Relaxed surfaces of MnCr2S4 (Fd-3m)

Miller indices refer to the conventional cell with roughly a = 10.1 Å. A slab's termination, or an adsorbate's site, needn't be the most stable one. Unless it was free, the lattice is the bulk crystal's, which may come from another functional.

A (100) slab (24 Cr, 12 Mn and 48 S atoms, net moment 72 μB), relaxed in r2SCAN with the first 30 atoms held:
84
Lattice="7.1453 0 0 0 14.2906 0 0 0 29.4375" pbc="T T F"
Mn 3.573 1.786 12.192
Mn 3.573 8.932 12.192
S 0 3.734 13.342
S 0 6.984 13.342
S 0 10.879 13.342
S 0 14.13 13.342
Cr 1.793 5.359 13.46
Cr 5.352 5.359 13.46
Cr 1.793 12.504 13.46
Cr 5.352 12.504 13.46
S 3.573 3.732 13.568
S 3.573 6.986 13.568
S 3.573 10.877 13.568
S 3.573 14.132 13.568
Mn 0 1.786 14.719
Mn 0 8.932 14.719
S 1.945 5.359 15.869
S 5.2 5.359 15.869
S 1.945 12.504 15.869
S 5.2 12.504 15.869
Cr 3.573 3.579 15.977
Cr 3.573 7.139 15.977
Cr 3.573 10.725 15.977
Cr 3.573 14.284 15.977
S 1.947 1.786 16.096
S 5.198 1.786 16.096
S 1.947 8.932 16.096
S 5.198 8.932 16.096
Mn 0 5.359 17.245
Mn 0 12.504 17.245
S 3.573 0.279 8.281
S 3.573 3.405 8.286
S 3.573 7.313 8.287
S 3.573 10.438 8.28
S 0 0.351 8.403
S 0 10.367 8.407
S 0 3.462 8.532
S 0 7.257 8.532
Cr 1.821 1.891 8.598
Cr 5.324 1.891 8.598
Cr 1.822 8.827 8.597
Cr 5.323 8.827 8.597
Mn 0 12.505 9.077
Mn 3.573 12.505 9.402
Mn 3.573 5.358 9.571
Cr 0 0.104 10.945
S 1.603 1.827 10.89
S 5.543 1.827 10.89
Cr 0 3.621 10.912
Cr 0 7.097 10.91
S 1.605 8.891 10.891
S 5.54 8.891 10.891
Cr 0 10.614 10.943
S 1.645 12.502 10.946
S 5.501 12.502 10.946
S 1.651 5.361 11.052
S 5.494 5.361 11.052
S 3.573 0.143 18.388
S 3.573 3.423 18.393
S 0 0.181 18.542
Cr 1.798 1.786 18.524
Cr 5.347 1.786 18.524
S 0 3.386 18.544
S 3.573 7.283 18.488
Cr 1.719 8.932 18.491
Cr 5.426 8.932 18.491
S 3.573 10.585 18.479
S 0 7.326 18.551
S 0 10.542 18.553
Mn 3.573 5.26 19.953
Mn 3.573 12.599 19.955
Mn 3.573 8.924 20.344
Cr 0 0.06 20.84
Cr 0 3.511 20.841
Cr 0 7.007 20.84
Cr 0 10.859 20.842
S 1.623 1.784 20.907
S 5.523 1.784 20.907
S 1.468 8.935 21.044
S 5.677 8.935 21.044
S 1.563 5.325 21.163
S 5.582 5.325 21.163
S 1.564 12.539 21.165
S 5.581 12.539 21.165

A (111) slab (16 Cr, 8 Mn and 32 S atoms, net moment 48.9 μB), relaxed in r2SCAN:
56
Lattice="7.1453 0 0 0 12.376 0 0 0 25.9482" pbc="T T F"
Cr 5.359 3.228 7.157
S 1.786 7.513 8.071
S 5.359 1.212 8.183
S 0.088 10.239 8.232
S 3.485 10.239 8.232
S 0.004 4.037 8.281
S 3.568 4.037 8.281
S 5.359 7.157 8.325
S 1.786 0.995 8.384
Mn 5.359 11.325 8.984
Mn 1.786 5.495 9.073
Cr 0.012 8.226 9.504
Cr 3.56 8.226 9.504
Cr 0.033 1.994 9.635
Cr 3.54 1.994 9.635
Cr 5.359 5.154 9.596
Cr 1.786 11.293 9.563
S 1.786 9.226 10.828
S 5.359 3.054 10.859
S 3.678 6.208 11.008
S 7.04 6.208 11.008
S 5.359 9.028 11.036
S 0.127 0.01 11.052
S 3.446 0.01 11.052
S 1.786 2.824 11.098
Mn 1.786 5.059 11.95
Mn 5.359 11.236 11.944
Cr 5.359 7.17 12.548
Cr 1.786 0.934 12.602
Mn 5.359 2.998 13.146
Mn 1.786 9.195 13.133
S 3.713 8.099 14.091
S 7.005 8.099 14.091
S 0.119 1.924 14.152
S 3.453 1.924 14.152
S 5.359 5.191 14.152
S 1.786 11.377 14.164
S 1.786 5.085 14.272
S 5.359 11.288 14.276
Cr 1.786 2.978 15.547
Cr 3.607 6.161 15.504
Cr 7.111 6.161 15.504
Cr 5.359 9.22 15.548
Cr 3.581 12.305 15.605
Cr 7.137 12.305 15.605
Mn 5.359 2.943 15.921
Mn 1.786 9.461 15.999
S 1.786 0.971 16.817
S 5.359 7.151 16.773
S 5.359 0.869 16.904
S 0.094 4.124 16.926
S 3.479 4.124 16.926
S 1.786 7.143 16.85
S 3.715 10.313 16.906
S 7.003 10.313 16.906
Cr 1.786 5.189 18.027

A (100) slab (12 Cr, 6 Mn and 24 S atoms, net moment 36 μB), relaxed in r2SCAN with the first 14 atoms held:
42
Lattice="7.1453 0 0 0 7.1453 0 0 0 28.2882" pbc="T T F"
Mn 5.359 3.573 12.192
S 0.161 0 13.342
S 3.412 0 13.342
Cr 1.786 1.793 13.46
Cr 1.786 5.352 13.46
S 0.159 3.573 13.568
S 3.414 3.573 13.568
Mn 5.359 0 14.719
S 1.786 1.945 15.869
S 1.786 5.2 15.869
Cr 0.007 3.573 15.977
Cr 3.566 3.573 15.977
S 5.359 1.947 16.096
S 5.359 5.198 16.096
S 3.703 3.359 8.175
S 7.015 3.359 8.175
S 3.749 7.031 8.439
S 6.969 7.031 8.439
Mn 1.786 1.247 8.467
Cr 5.359 5.146 8.5
Cr 5.359 1.673 8.557
Mn 1.786 3.748 9.557
S 5.359 1.582 10.85
S 1.786 1.658 10.932
S 5.359 5.524 10.921
Cr 3.588 7.122 10.917
Cr 7.13 7.122 10.917
S 1.786 5.54 11.046
Mn 1.786 7.138 17.237
S 3.707 3.571 18.402
S 7.011 3.571 18.402
S 3.771 0 18.514
S 6.947 0 18.514
Cr 5.359 1.802 18.535
Cr 5.359 5.343 18.535
Mn 1.786 3.572 19.915
Cr 3.584 7.145 20.794
Cr 7.134 7.145 20.794
S 5.359 1.598 20.896
S 5.359 5.545 20.896
S 1.786 1.548 21.065
S 1.786 5.595 21.065

A (310) slab (28 Cr, 14 Mn and 56 S atoms, net moment 84 μB), relaxed in r2SCAN with the first 42 atoms held:
98
Lattice="10.105 0 0 0 15.9774 0 0 0 24.8813" pbc="T T F"
S 5.166 5.52 10.335
S 9.993 13.51 10.337
Mn 8.842 1.598 10.479
Cr 7.583 5.595 10.485
Mn 6.316 9.586 10.479
Cr 7.583 13.578 10.474
S 9.993 5.663 10.622
S 5.166 13.653 10.623
S 2.639 0.142 11.207
S 2.412 8.133 11.206
Cr 5.048 0.006 11.275
S 7.691 7.846 11.349
Cr 10.1 7.983 11.281
S 7.465 15.833 11.35
S 4.94 2.326 11.935
S 0.114 10.313 11.933
Cr 2.531 2.394 12.071
Mn 3.789 6.391 12.077
Cr 2.531 10.388 12.083
Mn 1.263 14.38 12.077
S 0.114 2.469 12.221
S 4.94 10.456 12.219
S 7.691 4.935 12.805
S 7.465 12.926 12.804
S 2.412 4.649 12.948
Cr 10.1 4.799 12.873
S 2.639 12.64 12.947
Cr 5.048 12.776 12.879
S 9.993 7.119 13.533
S 5.166 15.107 13.531
Mn 6.316 3.195 13.675
Cr 7.583 7.187 13.669
Mn 8.842 11.184 13.675
Cr 7.583 15.181 13.681
S 5.166 7.262 13.819
S 9.993 15.25 13.817
S 2.412 1.742 14.402
S 2.639 9.729 14.403
S 7.691 1.456 14.545
Cr 10.1 1.592 14.477
S 7.465 9.442 14.546
Cr 5.048 9.592 14.471
S 9.834 4.556 7.027
S 5.289 12.579 7.047
S 5.228 4.165 7.395
S 9.921 12.156 7.384
Cr 7.561 4.325 7.514
Cr 7.58 12.359 7.525
Mn 9.815 6.718 7.95
S 2.57 6.584 7.971
S 2.41 14.577 8.003
Cr 4.954 6.42 8.233
S 7.381 6.498 8.217
S 7.834 14.528 8.204
Mn 5.483 14.636 8.17
Cr 0.094 14.406 8.254
S 4.883 8.721 8.734
S 0.172 0.752 8.751
Mn 1.314 4.719 8.81
Mn 3.694 12.718 8.795
S 4.923 0.848 8.943
Cr 2.508 0.73 9.013
Cr 2.556 8.711 8.996
S 0.132 8.829 8.964
Cr 5.058 3.204 9.63
S 7.465 3.354 9.613
Cr 10.088 11.206 9.617
S 7.683 11.35 9.6
S 2.659 3.028 9.704
S 2.392 11.003 9.705
S 0.113 3.925 15.145
S 4.942 11.921 15.14
Mn 3.713 15.887 15.345
Cr 2.566 4.021 15.379
S 4.983 4.14 15.392
Mn 1.271 7.962 15.414
Cr 2.491 11.986 15.355
S 0.07 12.116 15.377
Cr 4.984 6.513 15.976
S 7.401 6.499 16.012
Cr 0.034 14.496 15.967
S 7.727 14.469 16.021
S 2.706 6.249 16.188
S 2.319 14.222 16.214
Mn 8.315 4.362 16.479
Mn 6.863 12.301 16.489
S 9.954 0.742 16.74
Cr 7.569 0.789 16.745
S 5.193 8.738 16.727
Cr 7.582 8.791 16.777
S 5.234 0.455 17.095
Cr 4.971 2.692 17.214
S 9.872 8.347 17.23
Cr 0.072 10.584 17.18
S 2.878 3.173 17.538
S 2.157 11.109 17.5
S 7.271 2.852 17.88
S 7.912 10.825 17.919

A (311) slab (16 Cr, 8 Mn and 32 S atoms, net moment 48 μB), relaxed in r2SCAN with the first 22 atoms held:
56
Lattice="7.1453 0 0 -3.5726 11.8491 0 0 0 26.4671" pbc="T T F"
Cr -0.007 8.62 11.047
Cr 3.579 8.62 11.047
Cr 1.786 2.697 11.058
Mn 5.359 0.539 11.432
S -1.786 10.137 11.644
S 1.786 10.039 11.847
S 0.159 4.261 11.915
S 3.414 4.261 11.915
Cr 1.786 5.917 12.576
S 0.161 7.589 13.234
S 3.412 7.589 13.234
S 1.786 1.808 13.303
S 5.359 1.713 13.508
Mn -1.786 11.311 13.717
Cr 0.007 3.234 14.094
Cr 3.566 3.234 14.094
Cr 1.786 9.16 14.105
Mn -1.786 7.002 14.479
S 1.786 4.752 14.69
S 5.359 4.653 14.894
S 0.159 10.724 14.962
S 3.414 10.724 14.962
S 5.312 0.968 7.041
S 3.888 6.798 6.953
S 1.711 0.708 7.431
Mn 1.677 10.766 8.043
Cr -0.077 2.145 8.128
Cr 3.514 2.097 8.125
Cr -2.031 8.159 8.143
S 5.21 3.741 8.538
S 1.764 3.62 8.798
Mn 3.15 5.614 8.796
S -0.21 9.624 8.81
S 3.643 9.762 8.897
Cr -1.81 11.337 9.51
S 0.157 1.132 10.233
S 3.394 1.101 10.226
S -1.82 7.15 10.235
S 1.839 7.06 10.423
Mn 5.385 4.743 10.638
Cr 5.337 0.506 15.67
S -0.175 2.18 16.273
S 3.761 2.247 16.322
S 1.804 8.237 16.34
S -1.831 8.22 16.484
Mn 1.965 5.858 16.905
Mn 1.8 1.209 17.111
Cr 5.427 3.879 17.081
Cr 3.527 9.781 17.053
Cr 0.012 9.662 17.216
S 1.781 11.195 17.771
S 0.09 4.937 18.117
S 3.979 5.36 18.133
S -1.853 10.994 18.054
Cr -1.252 6.765 18.214
S -0.178 8.381 19.177

A (311) slab (32 Cr, 16 Mn and 64 S atoms, net moment 96 μB), relaxed in r2SCAN:
112
Lattice="12.376 0 0 4.1253 13.6822 0 0 0 26.4671" pbc="T T F"
S 3.328 8.299 7.749
S 9.727 8.306 7.653
S 1.284 1.437 7.756
S 8.402 5.285 7.82
S 10.603 11.927 7.842
S 7.586 1.507 7.856
S 2.088 4.891 8.082
Cr 7.67 7.437 8.071
S 4.197 11.791 8.081
Mn 11.626 2.06 8.608
Mn 13.697 8.996 8.62
Cr 2.967 2.767 8.783
Cr 3.9 6.205 8.787
Cr 10.306 6.277 8.804
Cr 4.968 9.69 8.788
Cr 6.097 13.083 8.772
Cr 12.113 13.222 8.772
Mn 9.41 10.305 8.938
Mn 7.275 3.493 8.976
S 3.952 0.647 9.112
S 4.93 4.09 9.406
S 5.808 7.503 9.391
S 7.032 10.877 9.377
S 10.187 0.46 9.533
S 11.309 4.214 9.512
S 13.369 11.146 9.498
S 12.333 7.316 9.556
Cr 13.378 5.253 10.192
Cr 15.435 12.147 10.176
S 2.125 3.235 10.904
S 3.024 6.314 10.931
S 4.168 10.124 10.92
S 5.136 13.178 10.891
S 9.469 6.511 10.96
S 11.472 13.361 10.984
S 8.331 3.104 11.128
S 10.409 9.932 11.114
Mn 5.023 0.344 11.164
Mn 7.182 7.145 11.273
Cr 9.257 0.949 11.715
Cr 4.138 4.314 11.724
Cr 10.296 4.36 11.719
Cr 11.359 7.795 11.721
Cr 6.214 11.171 11.71
Cr 12.355 11.231 11.699
Mn 1.025 1.526 12.128
Mn 3.086 8.38 12.115
S 12.266 5.626 12.314
S 14.324 12.489 12.301
S 11.152 2.238 12.516
S 13.23 9.106 12.503
S 8.166 12.296 12.538
S 5.165 2.315 12.558
S 6.099 5.443 12.553
S 7.239 9.164 12.555
Cr 7.207 3.412 13.241
Cr 9.284 10.275 13.225
S 8.344 1.387 13.917
S 9.272 4.503 13.901
S 10.419 8.246 13.896
S 5.358 11.436 13.95
S 11.348 11.356 13.9
S 3.286 4.574 13.962
S 4.242 8.045 14.147
S 2.185 1.193 14.158
Mn 13.428 5.289 14.34
Mn 15.485 12.144 14.33
Cr 5.164 5.871 14.726
Cr 6.225 9.321 14.73
Cr 7.254 12.722 14.737
Cr 4.165 2.457 14.753
Cr 10.301 2.499 14.773
Cr 12.383 9.358 14.759
Mn 9.341 6.532 15.143
S 8.175 10.578 15.335
Mn 11.475 13.337 15.271
S 6.103 3.748 15.351
S 5.04 0.319 15.499
S 7.05 7.169 15.505
S 11.37 0.494 15.577
S 12.321 3.571 15.565
S 13.461 7.345 15.552
S 14.387 10.432 15.572
Cr 1.057 1.541 16.286
Cr 3.112 8.41 16.279
S 4.206 6.357 16.907
S 5.201 9.44 16.944
S 6.327 13.231 16.924
S 3.135 2.531 16.952
S 9.456 2.777 17.084
S 11.561 9.593 17.053
S 10.578 6.194 17.163
S 12.556 13.019 17.311
Mn 7.116 3.424 17.538
Mn 9.233 10.204 17.493
Cr 4.41 0.471 17.728
Cr 10.409 0.599 17.675
Cr 11.49 3.976 17.67
Cr 6.241 7.392 17.692
Cr 12.56 7.476 17.671
Cr 13.528 10.884 17.669
Mn 2.834 4.677 17.832
Mn 4.893 11.613 17.809
S 12.301 1.895 18.393
S 14.4 8.762 18.397
S 8.888 12.226 18.641
S 5.842 1.783 18.65
S 13.171 5.365 18.655
Cr 8.851 6.313 18.7
S 8.075 8.444 18.689
S 15.233 12.225 18.663
S 6.777 5.396 18.876

A (110) slab (24 Cr, 12 Mn and 48 S atoms, net moment 72 μB), relaxed in r2SCAN:
84
Lattice="7.1453 0 0 0 20.21 0 0 0 24.9979" pbc="T T F"
S 0.167 7.359 7.102
S 3.406 7.359 7.102
S 3.705 2.795 7.161
S 7.013 2.795 7.161
Cr 3.609 5.096 7.541
Cr 7.109 5.096 7.541
Mn 5.359 8.167 8.04
Mn 1.786 1.987 8.195
S 1.786 15.469 8.577
S 5.359 14.847 8.684
Cr 5.359 2.417 8.892
S 1.786 5.192 8.923
Cr 1.786 7.66 8.855
S 5.359 0.036 9.043
S 5.359 4.878 9.007
S 1.786 10.033 9.033
S 5.359 10.324 9.011
S 1.786 19.976 9.039
Cr 5.359 12.73 9.237
Cr 1.786 17.548 9.212
Mn 1.786 14.163 10.521
Cr 0.031 10.148 10.645
Cr 3.542 10.148 10.645
Mn 5.359 16.208 10.552
S 3.708 2.348 10.674
S 7.01 2.348 10.674
S 0.157 7.723 10.706
S 3.416 7.723 10.706
Cr 3.614 20.15 10.683
Cr 7.103 20.15 10.683
Mn 1.786 3.725 10.829
S 3.665 12.569 10.769
S 7.053 12.569 10.769
S 0.1 17.741 10.768
S 3.472 17.741 10.768
Mn 5.359 6.379 10.88
S 5.359 0.074 12.341
S 1.786 9.994 12.303
S 5.359 10.253 12.296
S 1.786 20.065 12.333
Cr 5.359 2.471 12.446
Cr 1.786 7.573 12.506
Cr 5.359 12.657 12.528
Cr 1.786 17.663 12.52
S 5.359 4.888 12.691
S 1.786 5.164 12.687
S 5.359 15.062 12.671
S 1.786 15.27 12.675
Mn 5.359 8.815 14.138
Mn 1.786 11.462 14.138
S 3.67 2.578 14.215
S 7.048 2.578 14.215
Cr 0.04 4.998 14.338
Cr 3.533 4.998 14.338
S 0.129 7.416 14.308
S 3.444 7.416 14.308
S 3.733 12.78 14.313
S 6.984 12.78 14.313
Cr 3.603 15.194 14.332
Cr 7.115 15.194 14.332
S 0.094 17.605 14.251
S 3.479 17.605 14.251
Mn 1.786 1.02 14.436
Mn 5.359 19.181 14.514
Cr 5.359 2.387 15.77
Cr 1.786 17.768 15.785
S 5.359 4.819 15.974
S 1.786 5.101 15.968
S 1.786 9.938 15.989
S 5.359 15.09 15.953
S 1.786 15.362 15.975
Cr 1.786 7.483 16.094
S 5.359 10.247 16.075
Cr 5.359 12.721 16.157
S 1.786 19.89 16.325
S 5.359 0.314 16.425
Mn 5.359 7.082 16.741
Mn 1.786 13.234 16.999
Cr 0.036 10.15 17.457
Cr 3.537 10.15 17.457
S 0.13 7.849 17.821
S 3.443 7.849 17.821
S 3.741 12.41 17.914
S 6.977 12.41 17.914
